Relaxed structures: P6/mmm YSi2(10-11) on Pm-3n Nb3Au(100)

5 cells of YSi2(10-11) on 4 of Nb3Au(100), with [10-1-2] along [010]; the film is strained by +2.4% and −2.0% in the plane and −0.2% along its normal. The learned potential PET-MAD placed the film on the substrate, for up to three pairs of terminations. DFT then relaxed up to 6 Å on each side of the interface, with the rest of the substrate held and the rest of the film rigid, and the same atoms of each slab alone.

The interface (20 Au, 60 Nb, 50 Si and 25 Y atoms), relaxed in r2SCAN+rVV10:
155
Lattice="-10.4067 0 0 -5.2034 -10.4067 0 0 0 38.4" pbc="T T F"
Nb -10.417 -7.826 6.781
Nb -5.213 -7.826 6.781
Nb -10.417 -2.623 6.781
Nb -5.213 -2.623 6.781
Au -10.4 -5.222 7.818
Au -5.196 -5.222 7.818
Au -10.4 -0.018 7.818
Au -5.196 -0.018 7.818
Nb -13.008 -9.081 8.001
Nb -7.804 -9.081 8.001
Nb -13.004 -6.546 7.996
Nb -7.8 -6.546 7.996
Nb -7.804 -3.877 8.001
Nb -2.601 -3.877 8.001
Nb -7.8 -1.343 7.996
Nb -2.597 -1.343 7.996
Nb -10.403 -7.819 9.205
Nb -5.2 -7.819 9.205
Nb -10.403 -2.616 9.205
Nb -5.2 -2.616 9.205
Au -13.005 -7.813 10.549
Au -7.802 -7.813 10.549
Nb -11.706 -5.21 10.484
Nb -9.104 -5.212 10.486
Nb -6.503 -5.21 10.484
Nb -3.901 -5.212 10.486
Au -7.802 -2.609 10.549
Au -2.599 -2.609 10.549
Nb -9.104 -0.008 10.486
Nb -6.503 -0.006 10.484
Nb -3.901 -0.008 10.486
Nb -1.299 -0.006 10.484
Nb -10.407 -7.805 11.819
Nb -5.203 -7.805 11.819
Nb -10.407 -2.602 11.819
Nb -5.203 -2.602 11.819
Nb -13.008 -9.106 13.12
Nb -7.805 -9.106 13.12
Nb -13.008 -6.504 13.12
Nb -7.805 -6.504 13.12
Au -10.407 -5.203 13.12
Au -5.203 -5.203 13.12
Nb -7.805 -3.902 13.12
Nb -2.602 -3.902 13.12
Nb -7.805 -1.301 13.12
Nb -2.602 -1.301 13.12
Au -5.203 0 13.12
Au 0 0 13.12
Nb -10.436 -7.799 14.434
Nb -5.248 -7.813 14.422
Nb -10.417 -2.603 14.42
Nb -5.19 -2.607 14.434
Au -13.069 -7.856 15.635
Au -7.79 -2.554 15.636
Nb -11.721 -10.379 15.672
Nb -6.473 -10.373 15.707
Au -7.873 -7.743 15.702
Nb -11.74 -5.243 15.672
Nb -6.546 -5.212 15.686
Au -2.594 -2.673 15.709
Nb -3.866 -0.043 15.67
Nb -9.14 -5.167 15.788
Nb -3.94 -5.193 15.78
Nb -9.103 -0.024 15.802
Nb -5.232 -7.85 17.038
Nb -10.384 -2.551 17.035
Nb -10.483 -7.767 17.088
Nb -5.24 -2.653 17.085
Nb -7.767 -9.107 18.122
Nb -13.103 -6.505 18.06
Nb -7.895 -3.89 18.093
Nb -2.542 -1.312 18.137
Au -5.223 -0.007 18.162
Nb -12.979 -9.071 18.329
Au -5.397 -5.342 18.3
Au -10.605 -5.068 18.29
Nb -7.773 -1.309 18.308
Au -5.223 -10.404 18.355
Nb -7.98 -6.552 18.49
Nb -2.773 -3.866 18.492
Si -9.637 -8.407 19.729
Si -4.425 -2.018 19.73
Si -3.907 -5.906 20.237
Si -9.134 -4.553 20.234
Si -9.027 -0.025 20.336
Si -3.135 -0.012 20.498
Y -5.96 -8.261 20.634
Y -11.157 -2.167 20.63
Si -8.286 -2.335 20.699
Si -13.503 -8.143 20.787
Y -11.309 -6.315 20.865
Y -6.089 -4.139 20.871
Y -6.15 -0.007 20.981
Si -8.329 -6.593 21.109
Si -3.122 -3.854 21.109
Si -1.842 -0.01 22.596
Si -7.024 -2.084 22.838
Si -12.208 -8.356 22.869
Si -6.868 -6.265 22.926
Si -12.075 -4.166 22.932
Y -9.149 -8.379 23.333
Y -3.923 -6.227 23.274
Y -9.129 -4.215 23.274
Y -3.948 -2.056 23.33
Y -9.147 0.001 23.308
Si -6.153 -8.424 23.643
Si -11.342 -2.005 23.63
Si -11.389 -6.299 23.744
Si -6.181 -4.125 23.743
Si -6.192 -0.028 23.779
Si -4.674 -8.35 25.476
Si -9.877 -6.269 25.476
Si -4.674 -4.188 25.476
Si -9.877 -2.106 25.476
Si -4.674 -0.025 25.476
Y -12.104 -8.35 25.904
Y -6.901 -6.269 25.904
Y -12.104 -4.188 25.904
Y -6.901 -2.106 25.904
Y -1.698 -0.025 25.904
Si -9.124 -8.35 26.33
Si -3.92 -6.268 26.33
Si -9.124 -4.187 26.33
Si -3.92 -2.106 26.33
Si -9.124 -0.024 26.33
Si -7.573 -8.354 28.087
Si -12.777 -6.273 28.087
Si -7.573 -4.191 28.087
Si -2.37 -2.11 28.087
Si -7.573 -0.029 28.087
Y -4.615 -8.352 28.503
Y -9.818 -6.27 28.503
Y -4.615 -4.189 28.503
Y -9.818 -2.108 28.503
Y -4.615 -0.026 28.503
Si -12.006 -8.354 28.91
Si -6.803 -6.273 28.91
Si -12.006 -4.192 28.91
Si -6.803 -2.11 28.91
Si -1.599 -0.029 28.91
Si -10.632 -8.357 30.851
Si -5.429 -6.276 30.851
Si -10.632 -4.194 30.851
Si -5.429 -2.113 30.851
Si -0.225 -0.031 30.851
Y -7.638 -8.352 30.994
Y -12.842 -6.271 30.994
Y -7.638 -4.189 30.994
Y -2.435 -2.108 30.994
Y -7.638 -0.027 30.994
Si -4.601 -8.355 31.684
Si -9.805 -6.274 31.684
Si -4.601 -4.192 31.684
Si -9.805 -2.111 31.684
Si -4.601 -0.03 31.684

The strained slab of P6/mmm YSi2(10-11) alone (50 Si and 25 Y atoms), relaxed in r2SCAN+rVV10:
75
Lattice="-10.4067 0 0 -5.2034 -10.4067 0 0 0 25.6" pbc="T T F"
Si -14.336 -10.392 7.087
Si -9.133 -8.311 7.088
Si -3.929 -6.23 7.087
Si -9.132 -4.149 7.088
Si -3.929 -2.068 7.088
Y -11.27 -10.391 7.726
Y -6.066 -8.309 7.726
Y -11.27 -6.228 7.726
Y -6.066 -4.146 7.726
Y -11.27 -2.066 7.726
Si -8.229 -10.389 7.782
Si -13.432 -8.307 7.783
Si -8.229 -6.225 7.782
Si -3.026 -4.145 7.782
Si -8.229 -2.063 7.783
Si -6.903 -10.405 9.788
Si -12.106 -8.324 9.789
Si -6.903 -6.243 9.789
Si -12.106 -4.161 9.789
Si -6.903 -2.08 9.789
Y -14.298 -10.399 10.215
Y -9.094 -8.318 10.215
Y -3.891 -6.237 10.215
Y -9.094 -4.155 10.215
Y -3.891 -2.074 10.215
Si -11.306 -10.402 10.587
Si -6.103 -8.321 10.587
Si -11.306 -6.239 10.587
Si -6.103 -4.158 10.587
Si -11.306 -2.077 10.587
Si -4.617 -8.358 12.373
Si -9.82 -6.277 12.373
Si -4.617 -4.196 12.373
Si -9.82 -2.115 12.373
Si -4.617 -0.033 12.373
Y -12.048 -8.358 12.802
Y -6.844 -6.277 12.802
Y -12.048 -4.196 12.802
Y -6.844 -2.114 12.802
Y -1.641 -0.033 12.802
Si -9.067 -8.358 13.227
Si -3.863 -6.276 13.227
Si -9.067 -4.195 13.227
Si -3.863 -2.114 13.227
Si -9.067 -0.032 13.227
Si -7.516 -8.362 14.985
Si -12.72 -6.281 14.985
Si -7.516 -4.199 14.985
Si -2.313 -2.118 14.985
Si -7.516 -0.037 14.985
Y -4.558 -8.36 15.4
Y -9.761 -6.278 15.4
Y -4.558 -4.197 15.4
Y -9.761 -2.116 15.4
Y -4.558 -0.034 15.4
Si -11.949 -8.362 15.808
Si -6.746 -6.281 15.808
Si -11.949 -4.2 15.808
Si -6.746 -2.118 15.808
Si -1.543 -0.037 15.808
Si -10.575 -8.365 17.749
Si -5.372 -6.284 17.749
Si -10.575 -4.202 17.749
Si -5.372 -2.121 17.749
Si -0.169 -0.04 17.749
Y -7.581 -8.36 17.892
Y -12.785 -6.279 17.892
Y -7.581 -4.197 17.892
Y -2.378 -2.116 17.892
Y -7.582 -0.035 17.892
Si -4.545 -8.363 18.582
Si -9.748 -6.282 18.582
Si -4.545 -4.2 18.582
Si -9.748 -2.119 18.582
Si -4.545 -0.038 18.582

The interface (20 Au, 60 Nb, 50 Si and 25 Y atoms), relaxed in r2SCAN+rVV10:
155
Lattice="-10.4067 0 0 -5.2034 -10.4067 0 0 0 38.4" pbc="T T F"
Au -13.007 -7.823 6.872
Au -7.804 -7.823 6.872
Au -7.804 -2.62 6.872
Au -2.601 -2.62 6.872
Nb -11.65 -5.218 6.995
Nb -9.168 -5.22 6.989
Nb -6.447 -5.218 6.995
Nb -3.965 -5.22 6.989
Nb -9.168 -0.017 6.989
Nb -6.447 -0.015 6.995
Nb -3.965 -0.017 6.989
Nb -1.243 -0.015 6.995
Nb -10.405 -7.813 8.011
Nb -5.202 -7.813 8.011
Nb -10.405 -2.61 8.011
Nb -5.202 -2.61 8.011
Nb -13.009 -9.108 9.425
Nb -7.806 -9.108 9.425
Nb -13.012 -6.5 9.418
Nb -7.809 -6.5 9.418
Nb -7.806 -3.905 9.425
Nb -2.602 -3.905 9.425
Nb -7.809 -1.297 9.418
Nb -2.605 -1.297 9.418
Au -10.405 -5.213 9.493
Au -5.202 -5.213 9.493
Au -10.405 -0.009 9.493
Au -5.202 -0.009 9.493
Nb -10.409 -7.813 10.674
Nb -5.206 -7.813 10.674
Nb -10.409 -2.61 10.674
Nb -5.206 -2.61 10.674
Au -13.008 -7.805 12.025
Au -7.805 -7.805 12.025
Nb -11.708 -5.203 12.025
Nb -9.106 -5.203 12.025
Nb -6.504 -5.203 12.025
Nb -3.902 -5.203 12.025
Au -7.805 -2.602 12.025
Au -2.602 -2.602 12.025
Nb -9.106 0 12.025
Nb -6.504 0 12.025
Nb -3.902 0 12.025
Nb -1.301 0 12.025
Nb -10.406 -7.838 13.289
Nb -5.198 -7.807 13.282
Nb -10.408 -2.593 13.279
Nb -5.199 -2.577 13.292
Au -5.2 -10.399 14.54
Nb -12.983 -9.105 14.645
Nb -13.024 -6.483 14.615
Au -10.43 -5.209 14.567
Au -5.221 -5.197 14.577
Nb -7.817 -3.926 14.614
Nb -7.789 -1.304 14.641
Nb -7.818 -9.11 14.674
Nb -7.809 -6.495 14.675
Nb -2.61 -3.904 14.672
Nb -2.597 -1.293 14.675
Au -5.213 -0.008 14.674
Nb -10.383 -7.788 15.929
Nb -5.178 -7.795 15.888
Nb -10.381 -2.61 15.886
Nb -5.188 -2.621 15.928
Nb -9.062 -0.006 17.038
Nb -6.477 -10.399 17.083
Nb -9.111 -5.237 17.103
Nb -3.909 -5.191 17.126
Nb -11.694 -5.242 17.165
Nb -6.485 -5.15 17.176
Nb -9.161 -10.403 17.281
Au -12.991 -7.799 17.309
Au -7.76 -7.805 17.331
Au -7.794 -2.61 17.315
Au -2.565 -2.599 17.319
Nb -6.493 -0.002 17.323
Nb -5.229 -7.693 18.489
Nb -10.444 -2.687 18.48
Nb -10.29 -7.9 18.567
Nb -5.087 -2.5 18.565
Si -10.098 -0.003 19.31
Si -10.464 -5.421 19.395
Si -5.269 -4.978 19.412
Si -10.696 -10.405 19.727
Y -12.997 -8.524 20.417
Y -7.799 -1.879 20.414
Y -7.87 -10.405 20.504
Y -7.77 -6.381 20.533
Y -2.566 -4.026 20.533
Si -5.614 -8.667 20.757
Si -10.821 -1.75 20.759
Si -10.092 -8.306 21.048
Si -4.896 -2.119 21.049
Si -4.806 -6.467 21.084
Si -10.021 -3.951 21.09
Si -14.51 -10.398 22.062
Si -13.591 -6.371 22.727
Si -8.388 -4.05 22.722
Si -8.573 -8.313 22.789
Si -3.359 -2.1 22.772
Y -5.582 -0.006 23.177
Y -10.748 -6.219 23.263
Y -5.537 -4.183 23.258
Y -5.614 -8.276 23.427
Y -10.812 -2.132 23.423
Si -13.072 -8.599 23.53
Si -7.871 -1.832 23.536
Si -7.851 -6.204 23.589
Si -2.648 -4.215 23.596
Si -2.669 -0.007 23.602
Si -11.598 -8.339 25.399
Si -6.394 -6.258 25.399
Si -11.598 -4.176 25.399
Si -6.394 -2.095 25.399
Si -1.191 -0.014 25.399
Y -8.622 -8.339 25.828
Y -3.418 -6.258 25.828
Y -8.622 -4.176 25.828
Y -3.418 -2.095 25.828
Y -8.622 -0.014 25.828
Si -5.641 -8.338 26.253
Si -10.844 -6.257 26.253
Si -5.641 -4.176 26.253
Si -10.844 -2.094 26.253
Si -5.641 -0.013 26.253
Si -14.497 -8.343 28.01
Si -9.294 -6.262 28.01
Si -4.09 -4.18 28.01
Si -9.294 -2.099 28.01
Si -4.09 -0.018 28.01
Y -11.539 -8.34 28.426
Y -6.335 -6.259 28.426
Y -11.539 -4.178 28.426
Y -6.335 -2.096 28.426
Y -1.132 -0.015 28.426
Si -8.523 -8.343 28.834
Si -3.32 -6.262 28.834
Si -8.523 -4.18 28.834
Si -3.32 -2.099 28.834
Si -8.523 -0.018 28.834
Si -7.149 -8.346 30.774
Si -12.352 -6.264 30.774
Si -7.149 -4.183 30.774
Si -1.946 -2.102 30.774
Si -7.149 -0.02 30.774
Y -14.562 -8.341 30.918
Y -9.359 -6.26 30.918
Y -4.155 -4.178 30.918
Y -9.359 -2.097 30.918
Y -4.155 -0.016 30.918
Si -11.525 -8.344 31.608
Si -6.322 -6.263 31.608
Si -11.525 -4.181 31.608
Si -6.322 -2.1 31.608
Si -1.118 -0.018 31.608
